Relaxed surfaces of WN (Pm-3m)

Miller indices refer to the conventional cell with roughly a = 4.1 Å. A slab's termination, or an adsorbate's site, needn't be the most stable one. Unless it was free, the lattice is the bulk crystal's, which may come from another functional.

A (100) slab (9 N and 9 W atoms), relaxed in RPBE with the first 9 atoms held:
18
Lattice="4.1375 0 0 0 4.1375 0 0 0 25.0839" pbc="T T F"
N 0 0 5.734
W 2.069 0 6.196
W 0 2.069 6.196
N 2.069 0 8.122
N 0 2.069 8.122
W 2.069 2.069 8.083
N 0 0 10.258
W 2.069 0 10.258
W 0 2.069 10.258
N 2.069 0 12.267
N 0 2.069 12.267
W 2.069 2.069 12.254
N 0 0 14.318
W 2.069 0 14.458
W 0 2.069 14.458
W 2.069 2.069 16.328
N 2.069 0 16.442
N 0 2.069 16.442

A (100) slab (9 N and 9 W atoms), relaxed in RPBE with the first 9 atoms held:
18
Lattice="4.1375 0 0 0 4.1375 0 0 0 25.0839" pbc="T T F"
N 2.069 0 6.09
N 0 2.069 6.09
W 2.069 2.069 6.201
W 2.069 0 8.077
W 0 2.069 8.077
N 0 0 8.204
N 2.069 0 10.258
N 0 2.069 10.258
W 2.069 2.069 10.258
W 2.069 0 12.248
W 0 2.069 12.248
N 0 0 12.357
N 2.069 0 14.428
N 0 2.069 14.428
W 2.069 2.069 14.476
W 2.069 0 16.35
W 0 2.069 16.35
N 0 0 16.825

A (100) slab with H added as an adsorbate (1 H, 36 N and 36 W atoms), relaxed in RPBE with the first 36 atoms held:
73
Lattice="8.2751 0 0 0 8.2751 0 0 0 25.0839" pbc="T T F"
N 0 0 5.734
N 4.138 0 5.734
N 0 4.138 5.734
N 4.138 4.138 5.734
W 2.069 0 6.196
W 6.206 0 6.196
W 0 2.069 6.196
W 4.138 2.069 6.196
W 2.069 4.138 6.196
W 6.206 4.138 6.196
W 0 6.206 6.196
W 4.138 6.206 6.196
N 2.069 0 8.122
N 6.206 0 8.122
N 0 2.069 8.122
W 2.069 2.069 8.083
N 4.138 2.069 8.122
W 6.206 2.069 8.083
N 2.069 4.138 8.122
N 6.206 4.138 8.122
N 0 6.206 8.122
W 2.069 6.206 8.083
N 4.138 6.206 8.122
W 6.206 6.206 8.083
N 0 0 10.258
W 2.069 0 10.258
N 4.138 0 10.258
W 6.206 0 10.258
W 0 2.069 10.258
W 4.138 2.069 10.258
N 0 4.138 10.258
W 2.069 4.138 10.258
N 4.138 4.138 10.258
W 6.206 4.138 10.258
W 0 6.206 10.258
W 4.138 6.206 10.258
N 2.067 0.004 12.272
N 6.208 0.004 12.272
N 0 2.062 12.284
W 2.066 2.07 12.254
N 4.138 2.07 12.271
W 6.21 2.07 12.254
N 2.065 4.14 12.275
N 6.21 4.14 12.275
N 0 6.206 12.271
W 2.072 6.211 12.255
N 4.138 6.206 12.27
W 6.203 6.211 12.255
N 0 0.01 14.333
N 4.138 0.004 14.318
N 0 4.121 14.343
N 4.138 4.141 14.317
W 0 2.069 14.385
W 4.138 2.081 14.393
W 2.063 4.129 14.449
W 6.212 4.129 14.449
W 0 6.223 14.446
W 2.079 0.001 14.452
W 6.196 0.001 14.452
W 4.138 6.21 14.47
W 2.161 2.13 16.321
W 6.115 2.13 16.321
W 2.067 6.236 16.326
W 6.208 6.236 16.326
N 2.08 0.008 16.437
N 6.195 0.008 16.437
N 4.138 2.073 16.449
N 0 6.214 16.439
N 4.138 6.205 16.447
N 0 1.944 16.526
N 2.066 4.13 16.453
N 6.209 4.13 16.453
H 0 0.957 16.829

A (100) slab with H added as an adsorbate (1 H, 36 N and 36 W atoms), relaxed in RPBE with the first 36 atoms held:
73
Lattice="8.2751 0 0 0 8.2751 0 0 0 25.0839" pbc="T T F"
N 0 0 5.734
N 4.138 0 5.734
N 0 4.138 5.734
N 4.138 4.138 5.734
W 2.069 0 6.196
W 6.206 0 6.196
W 0 2.069 6.196
W 4.138 2.069 6.196
W 2.069 4.138 6.196
W 6.206 4.138 6.196
W 0 6.206 6.196
W 4.138 6.206 6.196
N 2.069 0 8.122
N 6.206 0 8.122
N 0 2.069 8.122
W 2.069 2.069 8.083
N 4.138 2.069 8.122
W 6.206 2.069 8.083
N 2.069 4.138 8.122
N 6.206 4.138 8.122
N 0 6.206 8.122
W 2.069 6.206 8.083
N 4.138 6.206 8.122
W 6.206 6.206 8.083
N 0 0 10.258
W 2.069 0 10.258
N 4.138 0 10.258
W 6.206 0 10.258
W 0 2.069 10.258
W 4.138 2.069 10.258
N 0 4.138 10.258
W 2.069 4.138 10.258
N 4.138 4.138 10.258
W 6.206 4.138 10.258
W 0 6.206 10.258
W 4.138 6.206 10.258
W 2.055 2.069 12.247
W 6.22 2.069 12.247
N 2.065 0.001 12.268
N 6.21 0.001 12.268
N 0 2.069 12.304
N 4.138 2.069 12.268
N 2.065 4.137 12.268
N 6.21 4.137 12.268
N 0 6.206 12.269
W 2.072 6.206 12.252
N 4.138 6.206 12.265
W 6.203 6.206 12.252
N 0 0.006 14.333
N 4.138 -0.001 14.305
N 0 4.132 14.333
N 4.138 4.138 14.305
W 4.138 2.069 14.38
W 2.066 4.146 14.446
W 6.209 4.146 14.446
W 0 6.206 14.445
W 2.066 8.267 14.446
W 6.209 8.267 14.446
W 0 2.069 14.452
W 4.138 6.206 14.461
W 2.181 2.069 16.286
W 6.094 2.069 16.286
W 2.064 6.206 16.322
W 6.211 6.206 16.322
N 2.085 0.01 16.434
N 6.191 0.01 16.434
N 4.138 2.069 16.44
N 2.085 4.128 16.434
N 6.191 4.128 16.434
N 0 6.206 16.444
N 4.138 6.206 16.438
N 0 2.069 16.484
H 0 2.069 17.508
